Relaxed structures from a DFT study of interstitial H in amorphous In-Ga-Zn oxide (In:Ga:Zn = 1:1:4)

They can include metastable forms and reference structures, such as a clean host or a free molecule. Learned potentials proposed many of the starting structures, and made any amorphous part.

A periodic cell (Ga12HIn12O84Zn48, charge +1), relaxed in HSE06:
157
Lattice="12.5053 0 0 0 12.5053 0 0 0 12.5053" pbc="T T T"
O 1.261 1.802 0.223
Zn 11.21 7.373 0.281
In 7.865 5.46 0.548
O 9.993 5.716 0.493
Zn 3.514 8.458 0.517
O 5.238 11.024 0.548
Ga 3.736 5.147 0.595
O 10.513 12.164 0.722
O 5.439 8.018 0.757
Zn 6.593 9.646 0.794
O 1.807 5.197 1.019
O 6.038 2.736 1.082
Ga 7.492 1.637 1.173
In 10.869 1.773 1.227
O 0.514 11.108 1.168
Zn 1.262 3.371 1.383
Zn 0.892 9.251 1.358
Zn 1.449 0.312 1.534
O 8.993 2.596 1.631
O 3.249 0.574 2.129
O 11.851 3.527 2.106
O 2.383 8.239 2.11
Zn 10.773 5.123 2.213
O 11.802 6.838 2.184
In 5.057 12.144 2.203
Zn 1.257 6.552 2.304
O 4.317 5.205 2.388
O 7.109 5.849 2.386
Zn 5.489 6.957 2.436
Zn 5.945 4.067 2.476
O 6.99 0.531 2.623
O 7.082 9.627 2.614
O 12.313 0.86 2.655
In 11.46 11.428 2.679
O 12.106 9.393 3.235
O 1.933 3.188 3.35
Zn 8.849 3.206 3.537
Ga 11.088 7.849 3.568
O 9.262 8.006 3.582
O 9.611 11.158 3.573
Ga 8.529 9.692 3.699
Zn 2.969 1.551 3.786
O 9.657 4.955 3.818
In 12.418 2.768 3.937
O 6.961 3.329 3.937
Zn 8.222 6.283 3.93
Zn 8.648 0.272 3.985
Zn 3.113 4.699 3.956
Zn 2.993 8.103 3.972
O 9.95 1.715 4.089
O 4.944 7.871 4.085
Zn 5.818 9.603 4.113
O 5.059 11.358 4.096
Zn 6.241 1.523 4.219
O 1.886 6.349 4.2
O 4.545 2.231 4.646
Zn 0.62 9.645 4.947
O 11.431 6.881 5.08
O 2.473 0.259 5.247
O 2.564 9.561 5.183
O 7.495 9.962 5.287
Zn 3.594 11.201 5.316
O 12.264 11.346 5.33
Zn 5.952 4.077 5.443
O 12.275 4.418 5.423
O 6.986 5.826 5.437
O 7.407 0.658 5.555
O 4.226 5.133 5.561
Ga 0.617 6.22 5.565
O 12.384 1.776 5.727
Zn 10.342 4.969 5.682
Zn 5.191 6.899 5.801
Ga 0.813 0.211 5.921
Zn 10.423 1.717 5.96
O 0.683 8.159 6.314
O 9.98 9.285 6.362
Zn 4.211 1.975 6.492
Zn 10.698 11.088 6.511
In 6.605 11.605 6.625
O 9.458 3.275 6.729
Zn 11.24 7.93 6.806
Ga 8.263 9.097 6.817
O 4.825 10.597 6.884
O 6.043 2.924 7.044
O 2.453 2.96 6.964
Zn 0.51 3.408 6.985
O 9.579 6.248 7.027
O 9.786 0.261 7.058
Zn 3.097 4.78 7.1
Ga 7.752 6.099 7.093
O 7.012 7.804 7.154
O 1.252 5.64 7.288
In 2.395 8.842 7.28
In 7.891 1.858 7.39
O 4.205 7.765 7.365
O 0.844 0.473 7.826
H 0.175 1.181 8.023
O 7.423 10.216 8.019
O 4.068 0.815 8.052
O 11.352 10.856 8.345
Zn 2.385 1.646 8.414
In 5.68 8.989 8.408
O 2.234 10.54 8.427
Zn 3.908 11.436 8.438
O 6.866 0.3 8.462
O 7.094 5.229 8.528
O 12.036 2.723 8.574
Zn 10.234 3.487 8.553
Zn 5.647 3.957 8.671
O 11.756 7.525 8.741
O 3.92 4.901 8.903
Ga 0.774 6.48 8.899
Zn 10.031 6.654 8.933
In 10.32 0.193 9.095
Zn 0.596 11.351 9.099
O 9.099 1.965 9.233
Zn 3.829 6.816 9.197
O 2.079 7.769 9.254
O 9.094 8.308 9.399
Zn 5.325 0.987 9.578
Zn 7.404 11.235 9.715
O 9.962 4.976 9.785
In 10.821 9.479 9.83
O 5.308 10.707 9.805
O 5.321 7.692 10.01
O 2.074 2.377 10.113
O 6.067 2.693 10.129
Zn 7.98 5.3 10.156
O 9.319 11.308 10.236
Zn 2.712 4.207 10.266
O 1.045 5.304 10.299
O 12.028 0.286 10.374
In 0.104 2.26 10.628
O 0.091 10.199 10.686
Zn 7.95 2.168 10.767
Zn 1.607 9.03 10.764
O 4.091 0.347 11.031
Ga 8.54 8.468 11.187
Ga 4.375 11.072 11.425
O 7.586 6.908 11.497
O 8.137 3.995 11.599
Zn 10.174 4.321 11.619
Ga 5.556 7.008 11.671
O 3.064 9.818 11.744
Zn 2.991 1.695 11.815
Zn 5.583 3.393 11.837
O 10.255 8.68 11.813
O 7.689 9.987 11.771
O 11.115 2.735 11.892
Zn 1.477 6.306 11.883
O 3.589 3.641 11.995
O 3.492 6.667 11.983
Zn 12.021 11.569 11.98
O 7.807 0.765 12.101
Zn 8.915 11.644 12.136
O 5.7 5.308 12.418
O 0.593 7.934 12.364

A periodic cell (Ga12HIn12O84Zn48, charge -1), relaxed in r2SCAN:
157
Lattice="12.5053 0 0 0 12.5053 0 0 0 12.5053" pbc="T T T"
O 0.507 7.906 0.106
O 1.213 1.861 0.256
Zn 11.144 7.393 0.411
O 5.282 11.11 0.528
Ga 3.7 5.195 0.638
In 7.826 5.464 0.6
O 9.948 5.722 0.576
Zn 3.453 8.494 0.551
Zn 6.555 9.684 0.722
O 10.539 12.229 0.742
O 5.397 8.069 0.768
O 6.038 2.782 1.139
O 1.789 5.257 1.058
Ga 7.496 1.667 1.239
In 10.865 1.795 1.288
O 0.503 11.159 1.294
Zn 1.24 3.441 1.392
Zn 0.842 9.291 1.445
H 9.765 9.407 1.46
Zn 1.429 0.37 1.582
O 8.983 2.668 1.672
O 3.257 0.733 2.034
O 11.849 3.549 2.169
O 2.399 8.298 2.178
In 5.021 12.207 2.194
Zn 10.711 5.098 2.296
Zn 1.217 6.638 2.321
O 11.753 6.775 2.313
O 4.312 5.281 2.427
O 7.083 5.897 2.444
Zn 5.92 4.127 2.533
Zn 5.507 7.065 2.478
O 7.11 9.564 2.528
O 6.965 0.535 2.663
O 12.347 0.931 2.738
Ga 8.898 9.546 2.775
In 11.509 11.488 2.912
O 12.128 9.339 3.319
O 1.98 3.269 3.356
Zn 8.834 3.118 3.628
O 9.604 11.072 3.599
Ga 11.072 7.817 3.682
O 9.243 7.943 3.705
Zn 2.974 1.602 3.772
O 9.626 4.882 3.906
In 0.002 2.815 4.001
O 6.936 3.356 3.969
Zn 3.109 4.794 3.988
Zn 8.221 6.266 3.996
Zn 3.047 8.172 4.014
O 4.977 11.289 4.009
O 9.808 1.535 4.115
O 5.001 7.964 4.13
Zn 6.053 9.681 4.147
Zn 8.523 0.023 4.174
Zn 6.225 1.548 4.234
O 1.878 6.419 4.247
O 4.528 2.235 4.707
Zn 0.595 9.638 5.013
O 2.393 0.227 5.06
O 11.41 6.844 5.199
O 12.2 11.382 5.247
O 2.539 9.581 5.258
Zn 3.58 11.23 5.29
O 7.386 10.289 5.41
Zn 5.935 4.092 5.491
O 12.31 4.416 5.492
O 6.988 5.808 5.486
O 7.316 0.721 5.634
O 4.226 5.178 5.595
Ga 0.627 6.234 5.632
Zn 10.35 4.957 5.748
O 12.36 1.768 5.774
Zn 5.233 6.957 5.82
Zn 10.405 1.686 5.934
Ga 0.82 0.194 5.97
O 0.639 8.205 6.4
O 9.958 9.297 6.433
Zn 10.674 11.089 6.514
Zn 4.2 1.996 6.555
O 9.476 3.272 6.737
Ga 8.191 9.249 6.711
In 6.492 11.677 6.765
Zn 11.185 7.929 6.886
O 4.681 10.656 6.95
O 2.432 2.958 6.97
O 9.751 0.263 7.082
O 6.034 2.956 7.099
Zn 0.468 3.319 7.061
Zn 3.08 4.773 7.116
Ga 7.743 6.185 7.132
O 9.575 6.223 7.109
O 6.979 7.884 7.057
O 1.289 5.687 7.337
In 2.405 8.843 7.321
In 7.899 1.872 7.429
O 4.217 7.762 7.393
O 1.083 0.224 7.764
O 4.054 0.86 8.109
O 7.39 10.231 8.114
O 11.374 10.864 8.341
Zn 2.237 1.596 8.405
In 5.659 9.032 8.435
Zn 3.789 11.504 8.499
O 6.871 0.343 8.579
Zn 10.195 3.577 8.577
O 7.021 5.344 8.572
O 12.009 2.969 8.69
Zn 5.639 3.985 8.711
O 11.745 7.524 8.808
O 2.284 10.361 8.766
O 3.903 4.889 8.933
Ga 0.758 6.467 8.957
Zn 9.99 6.697 9.015
In 10.386 0.247 9.097
Zn 0.589 11.454 9.117
Zn 3.846 6.795 9.199
O 9.11 2.014 9.271
O 2.098 7.721 9.291
O 9.05 8.349 9.375
Zn 5.301 1.026 9.629
In 10.85 9.492 9.844
O 5.272 10.756 9.831
Zn 7.432 11.228 9.804
O 9.9 5.022 9.858
O 5.298 7.721 10.035
O 2.084 2.386 10.123
O 6.059 2.733 10.176
Zn 7.926 5.326 10.194
Zn 2.693 4.216 10.304
O 9.38 11.361 10.27
O 12.06 0.33 10.417
O 1.032 5.316 10.383
Zn 1.806 9.289 10.498
In 0.09 2.337 10.644
O 0.123 10.232 10.744
Zn 7.947 2.182 10.799
O 4.071 0.409 11.079
Ga 8.523 8.48 11.163
Ga 4.372 11.129 11.442
O 7.55 6.938 11.539
O 8.099 4.012 11.629
Zn 10.145 4.35 11.676
Ga 5.521 7.037 11.699
O 10.266 8.584 11.729
O 7.676 10.032 11.706
O 3.057 9.891 11.81
Zn 2.954 1.724 11.874
O 11.086 2.771 11.938
Zn 5.559 3.405 11.887
Zn 1.438 6.426 11.902
O 3.564 3.67 12.046
O 3.463 6.713 12.01
Zn 12.034 11.586 12.046
O 7.805 0.799 12.151
Zn 8.973 11.716 12.154
O 5.665 5.334 12.451

A periodic cell (Ga12HIn12O84Zn48, charge -1), relaxed in HSE06:
157
Lattice="12.5053 0 0 0 12.5053 0 0 0 12.5053" pbc="T T T"
O 0.494 7.876 0.153
O 1.221 1.846 0.269
Zn 11.125 7.392 0.433
Zn 3.451 8.502 0.543
O 5.28 11.118 0.528
Ga 3.697 5.196 0.627
In 7.823 5.488 0.587
O 9.936 5.719 0.587
Zn 6.548 9.689 0.726
O 10.546 12.243 0.729
O 5.394 8.072 0.76
O 6.056 2.788 1.129
O 1.794 5.248 1.053
Ga 7.496 1.661 1.241
In 10.879 1.794 1.279
O 0.492 11.16 1.299
Zn 1.235 3.434 1.396
Zn 0.832 9.294 1.458
H 9.787 9.395 1.46
Zn 1.428 0.368 1.595
O 8.998 2.627 1.68
O 3.257 0.708 2.067
O 11.847 3.538 2.184
O 2.401 8.312 2.171
In 5.013 12.197 2.195
Zn 10.713 5.092 2.304
Zn 1.211 6.65 2.297
O 11.745 6.769 2.335
O 4.313 5.275 2.41
O 7.089 5.894 2.429
Zn 5.928 4.126 2.518
Zn 5.505 7.054 2.464
O 7.129 9.555 2.523
O 6.939 0.54 2.66
O 12.329 0.925 2.741
Ga 8.91 9.538 2.774
In 11.504 11.489 2.901
O 12.12 9.343 3.326
O 1.977 3.259 3.365
Zn 8.831 3.113 3.626
O 9.605 11.077 3.572
Ga 11.074 7.817 3.693
O 9.25 7.942 3.708
Zn 2.981 1.595 3.791
O 9.621 4.878 3.912
In 0.01 2.816 4.002
O 6.929 3.358 3.967
Zn 3.105 4.803 3.972
Zn 8.218 6.259 3.99
Zn 3.053 8.178 4.001
O 4.962 11.254 3.98
O 9.787 1.532 4.141
O 5.005 7.953 4.12
Zn 6.066 9.675 4.137
Zn 8.522 0.024 4.166
Zn 6.237 1.55 4.249
O 1.874 6.421 4.235
O 4.536 2.211 4.726
Zn 0.602 9.653 5.01
O 2.387 0.223 5.082
O 11.419 6.854 5.211
O 2.544 9.579 5.255
Zn 3.586 11.228 5.279
O 12.201 11.386 5.259
O 7.383 10.274 5.425
Zn 5.94 4.089 5.496
O 12.31 4.42 5.485
O 6.989 5.81 5.494
O 4.225 5.17 5.589
Ga 0.631 6.238 5.62
O 7.313 0.704 5.65
Zn 10.352 4.957 5.747
O 12.355 1.775 5.761
Zn 5.233 6.948 5.809
Zn 10.4 1.682 5.947
Ga 0.812 0.203 5.975
O 0.651 8.217 6.396
O 9.953 9.295 6.441
Zn 10.68 11.082 6.523
Zn 4.2 2.004 6.573
Ga 8.191 9.238 6.719
O 9.457 3.254 6.753
In 6.509 11.661 6.777
Zn 11.206 7.95 6.886
O 4.697 10.668 6.944
O 2.427 2.961 6.983
O 9.757 0.254 7.095
O 6.044 2.954 7.107
Zn 0.463 3.322 7.053
Zn 3.076 4.774 7.112
Ga 7.744 6.179 7.137
O 9.57 6.207 7.111
O 6.988 7.876 7.072
O 1.297 5.708 7.321
In 2.413 8.848 7.303
In 7.895 1.859 7.434
O 4.223 7.781 7.385
O 1.045 0.253 7.769
O 4.044 0.862 8.123
O 7.383 10.213 8.122
Zn 2.235 1.594 8.411
In 5.662 9.024 8.433
O 11.355 10.845 8.358
Zn 3.809 11.497 8.495
O 6.872 0.332 8.575
Zn 10.178 3.566 8.587
O 7.026 5.347 8.579
O 12.008 3.013 8.693
Zn 5.647 3.991 8.714
O 2.275 10.377 8.724
O 11.757 7.527 8.802
O 3.904 4.894 8.925
Ga 0.777 6.487 8.939
Zn 10.015 6.687 9
In 10.358 0.219 9.102
Zn 0.569 11.455 9.096
Zn 3.851 6.802 9.183
O 9.106 1.993 9.275
O 2.11 7.742 9.267
O 9.077 8.339 9.391
Zn 5.302 1.03 9.628
O 5.263 10.747 9.831
Zn 7.428 11.21 9.81
O 9.886 5.024 9.864
In 10.86 9.479 9.859
O 5.3 7.72 10.029
O 2.053 2.393 10.127
O 6.062 2.734 10.178
Zn 7.928 5.341 10.203
Zn 2.684 4.218 10.293
O 9.373 11.347 10.279
O 12.029 0.336 10.404
O 1.051 5.351 10.365
Zn 1.833 9.328 10.458
In 0.064 2.329 10.616
O 0.128 10.232 10.737
Zn 7.942 2.187 10.803
O 4.067 0.41 11.078
Ga 8.533 8.485 11.165
Ga 4.376 11.138 11.443
O 7.552 6.95 11.539
O 8.095 4.02 11.642
Zn 10.136 4.35 11.682
Ga 5.515 7.047 11.696
O 10.269 8.592 11.739
O 7.675 10.024 11.71
O 3.063 9.899 11.798
Zn 2.94 1.734 11.857
Zn 5.563 3.42 11.887
Zn 1.441 6.43 11.905
O 11.124 2.799 11.955
O 3.572 3.678 12.031
O 3.463 6.718 12.012
Zn 12.038 11.588 12.041
O 7.801 0.8 12.154
Zn 8.973 11.726 12.156
O 5.668 5.349 12.441

A periodic cell (Ga12HIn12O84Zn48, charge -1), relaxed in r2SCAN:
157
Lattice="12.5053 0 0 0 12.5053 0 0 0 12.5053" pbc="T T T"
O 0.457 7.871 0.162
O 1.254 1.893 0.255
Zn 11.127 7.264 0.345
O 9.973 5.634 0.544
O 5.415 11.08 0.548
Ga 3.701 5.216 0.597
In 7.856 5.318 0.606
Zn 3.557 8.541 0.572
O 5.505 8.09 0.778
Zn 6.784 9.693 0.797
O 1.789 5.278 1.022
O 5.952 2.769 1.095
Ga 7.511 1.809 1.182
O 0.417 11.225 1.238
Zn 1.236 3.468 1.392
Zn 0.816 9.355 1.39
Zn 1.414 0.396 1.556
In 10.751 1.957 1.564
O 9.955 0.024 1.667
O 8.84 3.016 1.674
O 3.27 0.669 2.024
O 2.379 8.373 2.12
O 11.88 3.633 2.239
Zn 1.162 6.705 2.209
In 5.102 12.255 2.152
Zn 10.678 5.136 2.331
O 11.693 6.815 2.312
O 4.302 5.271 2.395
O 7.101 5.859 2.43
Zn 5.506 6.989 2.413
Zn 5.878 4.083 2.522
O 7.025 0.656 2.615
O 7.245 9.805 2.632
O 12.45 0.961 2.814
In 11.497 11.547 2.977
O 2 3.258 3.34
O 12.105 9.4 3.279
Zn 8.772 0.226 3.479
Zn 2.989 1.573 3.731
Zn 8.74 3.293 3.682
Ga 11.056 7.876 3.668
O 9.229 8.021 3.682
Zn 3.067 4.813 3.922
O 9.601 5.007 3.947
Zn 3.005 8.15 3.941
O 9.924 1.789 3.971
In 0.046 2.822 4.049
O 6.864 3.351 3.994
Zn 8.173 6.348 4.002
O 4.958 7.92 4.045
Ga 8.535 9.714 3.971
O 5.054 11.408 4.024
Zn 5.856 9.663 4.063
O 9.708 11.132 4.096
O 1.84 6.434 4.162
Zn 6.271 1.482 4.325
O 4.538 2.183 4.68
Zn 0.681 9.684 4.928
O 2.443 0.284 5.16
O 11.427 6.903 5.19
O 2.626 9.619 5.173
Zn 3.645 11.289 5.302
O 12.266 11.377 5.255
O 7.355 9.878 5.398
Zn 5.827 4.065 5.472
O 12.299 4.426 5.52
O 4.155 5.163 5.546
O 6.901 5.855 5.469
O 7.443 0.669 5.598
Ga 0.627 6.227 5.576
O 12.31 1.76 5.801
Zn 10.351 4.958 5.763
Zn 5.18 6.921 5.751
Zn 10.325 1.642 5.86
Ga 0.822 0.217 5.995
O 0.721 8.251 6.316
O 9.923 9.24 6.399
Zn 10.6 11.079 6.373
Zn 4.109 1.903 6.503
In 6.733 11.531 6.631
O 9.454 3.242 6.705
Zn 11.336 8.055 6.837
O 4.82 10.652 6.896
O 9.793 0.224 7.049
O 2.358 2.916 6.961
O 5.964 2.9 7.042
Zn 0.399 3.268 7.107
Zn 3.038 4.709 7.073
Ga 7.684 6.056 7.131
O 9.517 6.179 7.075
In 2.495 8.835 7.218
O 1.323 5.731 7.276
O 4.282 7.743 7.32
In 7.841 1.845 7.395
O 7.052 7.775 7.357
Ga 8.473 8.929 7.424
O 0.989 0.236 7.798
O 3.983 0.877 8.124
O 7.434 10.238 8.175
O 11.294 10.753 8.338
Zn 2.18 1.581 8.439
In 5.647 9.052 8.428
Zn 3.889 11.509 8.417
O 6.833 0.3 8.496
O 7.052 5.113 8.535
Zn 10.188 3.485 8.555
O 2.367 10.368 8.63
Zn 5.575 3.876 8.677
O 11.8 7.502 8.74
O 12.012 2.944 8.784
O 3.87 4.833 8.888
Ga 0.848 6.49 8.904
Zn 10.109 6.551 8.911
Zn 0.578 11.354 9.017
In 10.335 0.143 9.075
Zn 3.932 6.73 9.12
O 9.092 1.957 9.211
O 2.207 7.724 9.195
O 9.147 8.309 9.181
Zn 5.303 0.975 9.585
O 5.253 10.774 9.814
O 9.919 4.953 9.853
In 11.009 9.339 9.862
Zn 7.367 11.229 9.903
O 5.297 7.707 10.018
O 2.038 2.355 10.157
O 6.046 2.677 10.157
Zn 7.937 5.233 10.16
Zn 2.636 4.191 10.276
O 12.018 0.208 10.441
O 1.069 5.391 10.358
Zn 2.077 9.308 10.367
O 9.237 11.474 10.359
O 0.314 10.093 10.604
Zn 7.931 2.108 10.726
In 0.056 2.201 10.745
Ga 8.485 8.37 11.006
O 4.157 0.43 11.141
O 7.592 6.8 11.443
O 7.461 9.759 11.506
Ga 4.465 11.149 11.483
O 8.089 3.92 11.587
O 10.231 8.352 11.567
Zn 10.139 4.221 11.658
Ga 5.602 7.06 11.694
Zn 5.541 3.426 11.829
O 3.124 9.928 11.822
Zn 2.995 1.737 11.875
Zn 1.495 6.504 11.867
Zn 12.068 11.353 11.923
O 3.558 3.704 11.996
O 3.491 6.777 12.037
O 11.033 2.626 12.058
O 7.934 0.85 12.188
Zn 9.318 11.962 12.277
O 5.67 5.341 12.445
H 10.598 10.803 12.438

A periodic cell (Ga12HIn12O84Zn48, charge -1), relaxed in HSE06:
157
Lattice="12.5053 0 0 0 12.5053 0 0 0 12.5053" pbc="T T T"
O 0.45 7.85 0.182
O 1.257 1.886 0.26
Zn 11.118 7.259 0.365
O 5.416 11.1 0.543
Ga 3.701 5.221 0.586
In 7.844 5.377 0.584
O 9.954 5.636 0.56
Zn 3.545 8.544 0.561
O 5.492 8.094 0.766
Zn 6.765 9.695 0.794
O 1.793 5.268 1.022
O 5.962 2.79 1.098
Ga 7.508 1.824 1.187
O 0.412 11.222 1.24
Zn 1.233 3.459 1.402
Zn 0.805 9.349 1.399
O 9.984 0.03 1.636
Zn 1.416 0.394 1.561
In 10.767 1.956 1.551
O 8.866 2.981 1.684
O 3.272 0.66 2.042
O 2.375 8.375 2.113
In 5.094 12.255 2.147
Zn 1.157 6.705 2.197
O 11.876 3.619 2.257
Zn 10.673 5.125 2.341
O 11.685 6.808 2.323
O 4.302 5.272 2.379
O 7.106 5.87 2.415
Zn 5.502 6.991 2.399
Zn 5.892 4.099 2.517
O 7.011 0.658 2.611
O 7.254 9.77 2.624
O 12.442 0.952 2.816
In 11.503 11.541 2.962
O 12.106 9.395 3.283
Zn 8.797 0.214 3.397
O 1.994 3.244 3.352
Zn 8.743 3.277 3.68
Ga 11.057 7.874 3.673
O 9.236 8.019 3.699
Zn 3 1.564 3.751
Zn 3.063 4.815 3.904
Zn 3.004 8.155 3.928
O 9.904 1.762 3.982
O 6.863 3.361 3.995
O 9.592 4.997 3.956
Zn 8.173 6.341 4
O 4.953 7.916 4.034
Ga 8.537 9.711 3.961
O 9.713 11.119 4.027
O 5.024 11.378 3.982
In 0.048 2.81 4.051
Zn 5.87 9.661 4.057
O 1.835 6.43 4.155
Zn 6.3 1.486 4.334
O 4.554 2.15 4.699
Zn 0.679 9.686 4.935
O 2.428 0.267 5.163
O 11.439 6.903 5.189
O 2.623 9.608 5.174
Zn 3.643 11.28 5.284
O 12.263 11.371 5.271
O 7.361 9.91 5.379
Zn 5.836 4.065 5.48
O 12.296 4.419 5.514
O 4.151 5.148 5.537
O 6.898 5.867 5.482
Ga 0.625 6.214 5.563
O 7.421 0.682 5.653
Zn 5.162 6.908 5.729
O 12.3 1.755 5.789
Zn 10.343 4.933 5.767
Zn 10.304 1.616 5.866
Ga 0.813 0.218 5.997
O 0.724 8.256 6.323
O 9.93 9.24 6.424
Zn 10.635 11.062 6.422
Zn 4.119 1.915 6.523
In 6.749 11.526 6.642
O 9.442 3.219 6.717
Zn 11.342 8.04 6.832
O 4.841 10.656 6.888
O 2.353 2.912 6.971
O 9.817 0.199 7.071
O 5.963 2.92 7.062
Zn 0.391 3.252 7.098
Zn 3.033 4.703 7.067
Ga 7.687 6.075 7.136
O 9.52 6.165 7.079
In 2.497 8.833 7.206
O 1.328 5.74 7.258
O 4.289 7.76 7.306
In 7.816 1.85 7.418
O 7.083 7.795 7.37
Ga 8.506 8.935 7.477
O 0.966 0.244 7.799
O 3.973 0.872 8.134
O 7.437 10.238 8.182
Zn 2.176 1.572 8.442
In 5.658 9.052 8.411
O 11.279 10.722 8.391
Zn 3.908 11.5 8.406
O 6.816 0.303 8.504
O 7.049 5.149 8.544
Zn 10.18 3.466 8.566
O 2.364 10.374 8.593
Zn 5.582 3.907 8.689
O 11.81 7.48 8.741
O 12.014 2.968 8.789
O 3.865 4.847 8.879
Ga 0.871 6.49 8.888
Zn 10.122 6.53 8.906
Zn 0.565 11.355 9.011
In 10.311 0.124 9.091
Zn 3.937 6.744 9.101
O 9.075 1.95 9.212
O 2.213 7.735 9.173
O 9.178 8.304 9.202
Zn 5.291 0.998 9.588
O 5.245 10.763 9.812
O 9.907 4.947 9.863
In 11.076 9.275 9.878
Zn 7.341 11.241 9.903
O 5.296 7.719 10.006
O 2.018 2.36 10.157
O 6.044 2.695 10.16
Zn 7.938 5.238 10.168
Zn 2.634 4.19 10.266
O 1.084 5.407 10.344
Zn 2.109 9.336 10.336
O 11.996 0.216 10.437
O 9.185 11.528 10.371
O 0.338 10.091 10.608
Zn 7.922 2.114 10.733
In 0.043 2.196 10.728
Ga 8.504 8.389 11.013
O 4.151 0.433 11.14
O 7.593 6.825 11.437
O 7.478 9.763 11.519
Ga 4.469 11.159 11.48
O 8.076 3.937 11.61
O 10.246 8.35 11.573
Zn 10.121 4.22 11.677
Ga 5.593 7.08 11.681
Zn 5.551 3.446 11.837
O 3.138 9.934 11.809
Zn 2.985 1.75 11.863
Zn 1.493 6.494 11.871
Zn 12.065 11.351 11.918
O 3.567 3.714 11.985
O 3.486 6.779 12.034
O 11.065 2.651 12.065
O 7.913 0.87 12.199
Zn 9.296 11.971 12.274
O 5.672 5.367 12.431
H 10.593 10.784 12.416

A periodic cell (Ga12HIn12O84Zn48, charge -1), relaxed in r2SCAN:
157
Lattice="12.5053 0 0 0 12.5053 0 0 0 12.5053" pbc="T T T"
O 0.402 7.823 0.026
O 1.367 1.694 0.415
Zn 11.061 7.306 0.396
O 5.604 11.083 0.38
Zn 3.496 8.453 0.501
Zn 6.847 9.57 0.538
Ga 3.684 5.159 0.597
In 7.792 5.368 0.588
O 9.921 5.661 0.593
O 5.435 8.037 0.742
H 9.483 9.586 0.733
O 10.715 12.357 0.771
O 1.771 5.195 1.034
O 6.113 2.848 1.144
O 8.942 10.238 1.243
O 0.573 11.094 1.231
Ga 7.55 1.725 1.274
In 10.996 1.873 1.272
Zn 0.828 9.222 1.314
Zn 1.314 3.352 1.416
Zn 1.623 0.215 1.69
O 9.07 2.677 1.719
O 2.358 8.234 2.09
O 11.915 3.569 2.204
O 3.468 0.217 2.279
Zn 10.735 5.091 2.312
Zn 1.146 6.576 2.267
O 11.693 6.823 2.318
In 5.375 11.79 2.303
O 4.266 5.226 2.412
O 7.041 5.895 2.416
Zn 5.41 6.992 2.406
Zn 5.899 4.124 2.575
O 6.716 9.907 2.557
O 7.099 0.553 2.69
In 11.481 11.473 2.747
O 12.454 0.85 2.785
Ga 8.464 9.888 3.224
O 12.061 9.402 3.282
O 2.002 3.113 3.372
O 9.127 8.125 3.479
Zn 8.866 3.237 3.643
Ga 10.962 7.914 3.639
Zn 3.068 1.456 3.729
O 9.645 11.238 3.721
O 9.582 5.029 3.894
Zn 8.159 6.374 3.936
In 12.468 2.692 4.013
O 6.965 3.337 3.974
Zn 3.057 4.684 3.962
Zn 2.927 8.082 3.951
Zn 8.755 0.36 4.124
O 4.887 7.85 4.098
Zn 6.226 1.518 4.203
O 10.057 1.815 4.201
O 1.828 6.351 4.188
Zn 5.818 9.513 4.269
O 5.22 11.42 4.408
O 4.553 2.252 4.669
Zn 0.576 9.638 4.981
O 11.357 6.926 5.149
O 7.517 9.983 5.144
O 2.551 9.558 5.173
O 2.478 0.28 5.26
Zn 3.549 11.211 5.322
O 12.248 4.427 5.429
O 6.925 5.828 5.444
O 12.266 11.343 5.405
Zn 5.895 4.038 5.47
O 7.426 0.715 5.562
O 4.167 5.102 5.564
Ga 0.564 6.226 5.566
Zn 10.327 4.99 5.723
Zn 5.142 6.841 5.792
O 12.421 1.773 5.852
Ga 0.842 0.184 6.069
Zn 10.486 1.737 6.111
O 0.677 8.172 6.354
O 10.031 9.283 6.351
In 6.483 11.585 6.439
Zn 4.106 1.926 6.487
Zn 10.703 11.087 6.583
O 9.393 3.282 6.746
Ga 8.274 9.163 6.651
Zn 11.244 7.943 6.907
O 2.423 2.945 7.012
Zn 0.487 3.402 7.022
O 4.73 10.508 6.967
O 9.786 0.249 7.128
O 5.975 2.906 7.068
Zn 3.058 4.761 7.122
Ga 7.72 6.109 7.097
O 9.553 6.219 7.093
O 7.068 7.848 7.127
O 1.235 5.656 7.29
In 2.456 8.805 7.265
In 7.852 1.849 7.392
O 4.243 7.686 7.359
O 0.971 0.231 7.881
O 7.441 10.291 7.88
O 3.992 0.794 8.06
O 6.77 0.32 8.391
Zn 2.223 1.556 8.415
In 5.733 8.99 8.394
O 7.03 5.223 8.517
O 11.202 10.779 8.504
Zn 3.852 11.436 8.484
O 11.951 3.072 8.601
Zn 10.103 3.577 8.563
Zn 5.599 3.93 8.683
O 2.286 10.342 8.693
O 11.719 7.505 8.826
O 3.882 4.861 8.932
Ga 0.747 6.446 8.927
Zn 9.917 6.706 9.001
Zn 0.501 11.375 9.106
In 10.206 0.108 9.207
Zn 3.842 6.769 9.204
O 2.096 7.703 9.24
O 9.063 1.957 9.273
Zn 5.27 1.02 9.531
O 9.04 8.345 9.515
Zn 7.367 11.326 9.574
O 9.883 5.018 9.84
O 5.389 10.713 9.798
O 5.296 7.701 10.008
In 10.849 9.367 10.035
O 2.019 2.346 10.135
O 6.031 2.686 10.165
Zn 7.904 5.255 10.167
Zn 2.674 4.174 10.303
O 1.027 5.284 10.335
O 11.937 0.333 10.433
Zn 1.895 9.306 10.435
In 12.501 2.348 10.463
O 9.085 11.326 10.476
Zn 7.911 2.131 10.807
O 0.167 10.207 10.759
O 4.084 0.345 11.004
Ga 8.274 8.528 11.251
Ga 4.5 11.1 11.434
O 7.546 6.748 11.462
O 8.124 3.929 11.619
Zn 10.142 4.343 11.649
Ga 5.574 6.999 11.668
Zn 2.928 1.63 11.803
O 3.148 9.882 11.772
Zn 5.527 3.351 11.885
Zn 1.419 6.374 11.875
O 10.086 8.655 11.946
O 11.274 2.901 11.97
O 3.542 3.605 12.029
O 3.431 6.685 11.976
Zn 12.176 11.671 12.039
O 7.859 0.825 12.223
O 5.607 5.29 12.436
Zn 9.014 11.782 12.412
